Relaxed surfaces of Na2Si2O5 (Pbcn)

Miller indices refer to the conventional cell with roughly a = 6.4 Å, b = 4.9 Å, c = 15.4 Å. A slab's termination, or an adsorbate's site, needn't be the most stable one. Unless it was free, the lattice is the bulk crystal's, which may come from another functional.

A (121) slab (40 Na, 100 O and 40 Si atoms), relaxed in r2SCAN with the first 64 atoms held:
180
Lattice="13.7003 0 0 -5.9816 15.6161 0 0 0 25.8651" pbc="T T F"
O 2.589 5.464 10.865
O 0.166 6.642 11.008
Na 6.673 6.922 10.975
O 8.562 5.513 11.196
O -2.575 11.788 11.192
O -4.712 13.318 11.175
O 0.453 3.994 11.29
Na 7.85 1.035 11.39
Si -1.847 10.365 11.436
Si -0.275 2.562 11.468
Si -3.097 13.29 11.486
O 0.739 1.346 11.569
Na -1.99 7.023 11.659
O -2.861 9.172 11.69
O 4.598 6.777 11.92
Na 3.728 8.926 11.952
O 0.998 14.603 12.041
Si 4.834 2.658 12.124
Si 2.012 13.387 12.142
Si 3.584 5.584 12.174
Na 7.587 14.914 12.22
O 1.284 11.954 12.32
O 6.449 2.631 12.435
O 4.313 4.161 12.418
O 6.875 10.436 12.414
Na 8.764 9.027 12.635
O 1.571 9.306 12.602
O -0.852 10.484 12.745
O 12.422 2.68 12.766
Si 8.693 5.681 12.83
O 4.025 1.544 12.913
Na -1.077 15.015 12.904
Na 10.532 1.267 12.961
Si 0.763 10.601 13.035
O 5.43 14.737 12.953
O 10.308 5.797 13.12
O -2.966 13.602 13.099
Na 0.692 7.255 13.23
O 7.885 6.975 13.263
O 5.143 12.121 13.447
O 3.007 13.651 13.43
O 8.172 4.327 13.545
O 2.581 5.846 13.451
Na 1.869 1.368 13.645
Si 7.443 2.894 13.723
Si 5.872 10.698 13.691
Si 4.622 13.623 13.741
O 8.458 1.679 13.824
Na 5.728 7.356 13.914
O 4.857 9.505 13.945
O -1.383 7.11 14.175
Na -2.254 9.258 14.206
O -4.983 14.935 14.296
Si 12.553 2.991 14.379
Si 11.303 5.917 14.429
Si -3.969 13.72 14.397
Na 1.605 15.247 14.475
O -4.698 12.287 14.575
O 0.467 2.963 14.69
O -1.669 4.493 14.673
O 0.893 10.768 14.669
Na 2.783 9.359 14.89
O 9.29 9.639 14.857
O 6.866 10.817 15
Na 2.226 8.345 7.651
O -0.49 11.032 7.699
O 4.872 1.916 8.011
Na 7.16 8.728 8.046
O 5.146 9.486 8.024
O -0.865 13.741 8.023
O 3.28 6.363 8.093
O -2.444 9.156 8.164
Si -0.046 12.453 8.171
Na 5.699 13.2 8.157
Na 9.054 0.709 8.289
O 10.594 2.233 8.311
Na -1.463 6.916 8.294
O 0.149 8.526 8.293
Na -2.995 14.345 8.393
Si -0.988 9.616 8.521
O -4.98 13.427 8.469
O 3.598 14.203 8.496
O 8.87 4.879 8.69
O 3.242 3.773 8.785
Si 7.321 5.045 8.82
O 6.602 6.399 8.753
O 3.838 11.667 8.816
Si 3.542 2.219 8.899
Si 2.637 5.24 8.91
O 1.372 12.607 8.872
O 2.442 1.147 8.993
O 6.518 3.705 9.019
O 1.027 5.147 8.993
Na 0.108 0.548 9.2
Si 6.004 2.169 9.158
Na 4.689 7.509 9.167
Si 4.26 10.117 9.181
Si 2.961 12.964 9.216
O 7.019 1.036 9.391
O 3.055 9.172 9.626
Na 9.821 8.661 9.728
O 10.645 6.497 9.802
Si 7.986 13.169 9.839
Si 10.837 2.354 9.854
O 7.365 11.627 9.984
Na -0.115 14.706 9.982
Si 9.795 5.214 10.066
O -0.857 10.144 10.135
O 6.786 14.218 10.059
O 12.489 2.25 10.177
O 7.567 8.993 10.331
O 4.745 2.308 10.393
Na 1.036 8.737 10.403
O 10.531 3.877 10.496
Si 0.855 5.342 10.613
O 5.175 10.252 10.575
Na 4.79 14.837 10.63
O -2.227 14.387 10.736
O 10.032 1.3 10.777
Si 6.793 10.327 10.754
O 2.997 13.225 10.845
Na 2.701 0.616 11.148
Na 12.737 0.049 14.717
O 6.459 3.057 15.02
O 11.683 1.895 15.129
Si 2.663 5.955 15.111
O -0.577 14.981 15.088
Na 4.666 1.444 15.235
O 4.281 6.03 15.29
Si 8.601 10.939 15.252
O -1.075 12.404 15.369
O 1.889 7.288 15.534
Na 8.42 7.545 15.463
O 4.711 13.974 15.472
O 10.313 6.137 15.73
O -3.033 14.032 15.689
O 2.67 2.063 15.806
Si -0.339 11.068 15.799
Na 9.57 1.576 15.883
O 2.091 4.655 15.881
Si 1.47 3.112 16.026
Si -1.381 13.928 16.011
Na -0.365 7.62 16.137
O -1.189 9.784 16.063
O 6.401 7.109 16.239
O 2.437 15.246 16.474
Si 6.495 3.317 16.65
Na 1.629 0.117 16.665
Si 5.195 6.165 16.684
Na 4.767 8.773 16.698
Si 3.452 14.113 16.707
O 2.938 12.576 16.846
O 8.429 11.134 16.872
O 7.014 15.135 16.872
O 8.083 3.675 16.993
O 5.617 4.615 17.049
Si 6.818 11.041 16.955
Si 2.134 11.237 17.045
Si 5.913 14.063 16.966
O 2.854 9.882 17.113
O 6.213 12.508 17.08
O 0.586 11.403 17.175
Si 10.444 6.666 17.344
O 5.858 2.079 17.369
O 0.736 2.854 17.396
Na 12.451 1.937 17.472
O 9.307 7.756 17.572
Na -2.782 9.365 17.571
O -1.138 14.048 17.554
Na 0.402 15.573 17.576
Na 3.756 3.082 17.708
Si 9.501 3.828 17.694
O -1.8 7.126 17.701
O 10.32 2.541 17.842
O 4.31 6.795 17.841
Na 2.295 7.553 17.819
O 6.176 9.918 17.772
O 4.584 14.365 17.854
O 9.946 5.25 18.166
Na 7.23 7.937 18.214
